Relaxed structures: Fm-3m TbAs(100) on P21/c Pb2O3(10-1)

6 cells of TbAs(100) on 2 of Pb2O3(10-1), with [001] along [010]; the film is strained by −2.8% and −2.8% in the plane and +0.9% along its normal. The learned potential PET-MAD placed the film on the substrate, for up to three pairs of terminations. DFT then relaxed up to 6 Å on each side of the interface, with the rest of the substrate held and the rest of the film rigid, and the same atoms of each slab alone.

The interface (24 As, 84 O, 56 Pb and 24 Tb atoms), relaxed in r2SCAN+rVV10:
188
Lattice="5.6587 0 0 0 16.9805 0 0 0 46.08" pbc="T T F"
O 2.231 5.737 6.698
O 2.231 14.227 6.698
O 4.984 4.028 6.923
O 4.984 12.518 6.923
O 2.038 2.291 7.247
O 2.038 10.781 7.247
Pb 4.127 1.865 7.643
Pb 4.127 10.355 7.643
Pb 4.07 5.79 7.715
Pb 4.07 14.28 7.715
Pb 1.277 4.136 7.818
Pb 1.31 7.993 7.795
Pb 1.277 12.626 7.818
Pb 1.31 16.484 7.795
O 3.527 7.78 8.319
O 3.527 16.27 8.319
O 0.301 6.036 8.712
O 0.301 14.527 8.712
O 3.042 4.652 9.214
O 3.042 13.142 9.214
O 0.344 3.166 9.607
O 0.344 11.657 9.607
O 3.415 1.76 9.964
O 3.415 10.251 9.964
O 0.763 0.101 10.085
O 0.763 8.591 10.085
Pb 4.247 8.078 10.668
Pb 4.247 16.568 10.668
Pb 4.229 3.64 10.774
Pb 4.229 12.13 10.774
Pb 1.449 1.859 11.035
Pb 1.449 10.35 11.035
Pb 1.471 5.864 11.12
Pb 1.471 14.355 11.12
O 4.933 5.425 11.625
O 4.933 13.915 11.625
O 2.313 3.706 11.812
O 2.313 12.196 11.812
O 5.278 2.354 12.23
O 5.278 10.844 12.23
O 2.448 0.835 12.78
O 2.448 9.325 12.78
O 5.142 7.973 13.199
O 5.142 16.463 13.199
O 2.111 6.283 13.446
O 2.111 14.773 13.446
Pb 4.269 1.357 13.929
Pb 4.3 5.807 13.902
Pb 4.269 9.847 13.929
Pb 4.3 14.297 13.902
Pb 1.359 3.631 14.315
Pb 1.39 8.081 14.288
Pb 1.359 12.121 14.315
Pb 1.39 16.571 14.288
O 3.547 3.155 14.771
O 3.547 11.646 14.771
O 0.516 1.465 15.018
O 0.516 9.955 15.018
O 3.211 0.113 15.437
O 3.211 8.603 15.437
O 0.381 7.084 15.986
O 0.381 15.574 15.986
O 3.346 5.732 16.405
O 3.346 14.222 16.405
O 0.718 4.042 16.652
O 0.718 12.532 16.652
Pb 4.188 3.566 17.108
Pb 4.219 7.606 17.135
Pb 4.188 12.056 17.108
Pb 4.219 16.096 17.135
Pb 1.47 1.39 17.521
Pb 1.439 5.84 17.494
Pb 1.47 9.88 17.521
Pb 1.439 14.33 17.494
O 4.94 0.914 17.977
O 4.94 9.405 17.977
O 2.313 7.714 18.224
O 2.313 16.204 18.224
O 5.278 6.362 18.643
O 5.278 14.852 18.643
O 2.448 4.843 19.193
O 2.448 13.333 19.193
O 5.142 3.491 19.611
O 5.142 11.981 19.611
O 2.111 1.801 19.858
O 2.111 10.291 19.858
Pb 4.3 1.325 20.314
Pb 4.269 5.365 20.341
Pb 4.3 9.815 20.314
Pb 4.269 13.855 20.341
Pb 1.39 3.599 20.7
Pb 1.359 7.639 20.727
Pb 1.39 12.089 20.7
Pb 1.359 16.129 20.727
O 3.547 7.163 21.183
O 3.547 15.654 21.183
O 0.516 5.473 21.43
O 0.516 13.963 21.43
O 3.211 4.121 21.849
O 3.211 12.611 21.849
O 0.381 2.602 22.399
O 0.381 11.092 22.399
O 3.346 1.25 22.817
O 3.346 9.74 22.817
O 0.728 8.02 23.028
O 0.698 16.501 23.04
Pb 4.229 3.08 23.554
Pb 4.206 7.59 23.561
Pb 4.226 11.653 23.555
Pb 4.165 16.108 23.57
Pb 1.493 5.435 23.784
Pb 1.418 1.318 23.923
Pb 1.451 9.814 23.885
Pb 1.396 13.971 23.868
O 4.966 4.879 24.382
O 4.943 13.422 24.461
O 2.349 3.156 24.726
O 2.292 11.718 24.704
O 5.268 1.809 25.008
O 5.322 10.418 24.985
O 2.4 0.182 25.494
O 2.466 8.857 25.585
O 5.289 7.454 25.784
O 2.267 5.696 26.041
O 5.129 16.026 26.216
O 1.956 14.158 26.353
Pb 4.423 5.422 26.558
Pb 4.342 9.428 26.752
Pb 1.254 11.912 26.767
Pb 1.397 3.532 26.903
Pb 4.172 1.126 26.961
Pb 1.463 7.499 27.034
Pb 4.12 14.095 27.027
Pb 1.365 16.195 27.079
O 2.914 11.033 27.878
O 0.773 1.103 28.023
O 3.244 3.751 28.022
O 3.125 15.877 28.208
O 3.931 8.108 29.342
O 1.026 9.122 29.39
Tb 2.963 10.182 29.815
Tb 0.552 1.551 30.144
Tb 3.303 4.227 30.054
As 0.461 4.45 30.317
Tb 0.145 7.362 30.426
Tb 3.265 15.739 30.381
As 2.993 7.027 30.521
As 0.124 10.3 30.492
As 3.236 12.97 30.531
As 0.429 15.748 30.453
As 3.384 1.524 30.568
Tb 0.403 13.035 30.641
Tb 0.425 4.432 33.273
As 0.438 1.623 33.408
Tb 3.26 1.627 33.377
As 3.247 4.464 33.389
As 0.381 7.272 33.382
Tb 3.217 7.292 33.422
Tb 0.404 10.088 33.418
As 3.224 10.099 33.407
Tb 3.239 12.933 33.398
Tb 0.419 15.803 33.383
As 0.407 12.934 33.452
As 3.243 15.773 33.463
Tb 0.405 1.621 36.347
As 3.234 1.623 36.315
As 0.405 4.453 36.315
Tb 3.235 4.452 36.347
Tb 0.405 7.282 36.347
As 3.234 7.283 36.315
As 0.405 10.113 36.315
Tb 3.235 10.112 36.347
Tb 0.405 12.942 36.347
As 3.234 12.943 36.315
As 0.405 15.773 36.315
Tb 3.235 15.772 36.347
Tb 3.232 1.623 39.158
Tb 0.403 4.453 39.158
Tb 3.232 7.283 39.158
Tb 0.403 10.113 39.158
Tb 3.232 12.943 39.158
Tb 0.403 15.773 39.158
As 0.404 1.623 39.316
As 3.234 4.453 39.316
As 0.404 7.283 39.316
As 3.234 10.114 39.316
As 0.404 12.944 39.316
As 3.234 15.774 39.316

The strained slab of Fm-3m TbAs(100) alone (24 As and 24 Tb atoms), relaxed in r2SCAN+rVV10:
48
Lattice="5.6587 0 0 0 16.9805 0 0 0 22.4" pbc="T T F"
As 3.237 1.649 6.757
As 0.408 4.479 6.757
As 3.237 7.309 6.757
As 0.408 10.139 6.757
As 3.237 12.969 6.757
As 0.408 15.799 6.757
Tb 0.406 1.649 6.92
Tb 3.236 4.479 6.92
Tb 0.406 7.309 6.92
Tb 3.236 10.139 6.92
Tb 0.406 12.969 6.92
Tb 3.236 15.799 6.92
Tb 3.238 1.647 9.723
Tb 0.408 4.477 9.723
Tb 3.238 7.307 9.723
Tb 0.408 10.137 9.723
Tb 3.238 12.967 9.723
Tb 0.408 15.797 9.723
As 0.408 1.648 9.765
As 3.237 4.478 9.765
As 0.408 7.308 9.765
As 3.237 10.139 9.765
As 0.408 12.969 9.765
As 3.237 15.799 9.765
As 3.239 1.644 12.643
As 0.409 4.474 12.643
As 3.239 7.305 12.643
As 0.409 10.135 12.643
As 3.239 12.965 12.643
As 0.409 15.795 12.643
Tb 0.41 1.643 12.674
Tb 3.239 4.473 12.674
Tb 0.41 7.303 12.674
Tb 3.239 10.133 12.674
Tb 0.41 12.963 12.674
Tb 3.239 15.794 12.674
Tb 3.237 1.645 15.485
Tb 0.407 4.475 15.485
Tb 3.237 7.305 15.485
Tb 0.407 10.135 15.485
Tb 3.237 12.965 15.485
Tb 0.407 15.795 15.485
As 0.409 1.645 15.643
As 3.238 4.475 15.643
As 0.409 7.305 15.643
As 3.238 10.135 15.643
As 0.409 12.965 15.643
As 3.238 15.795 15.643
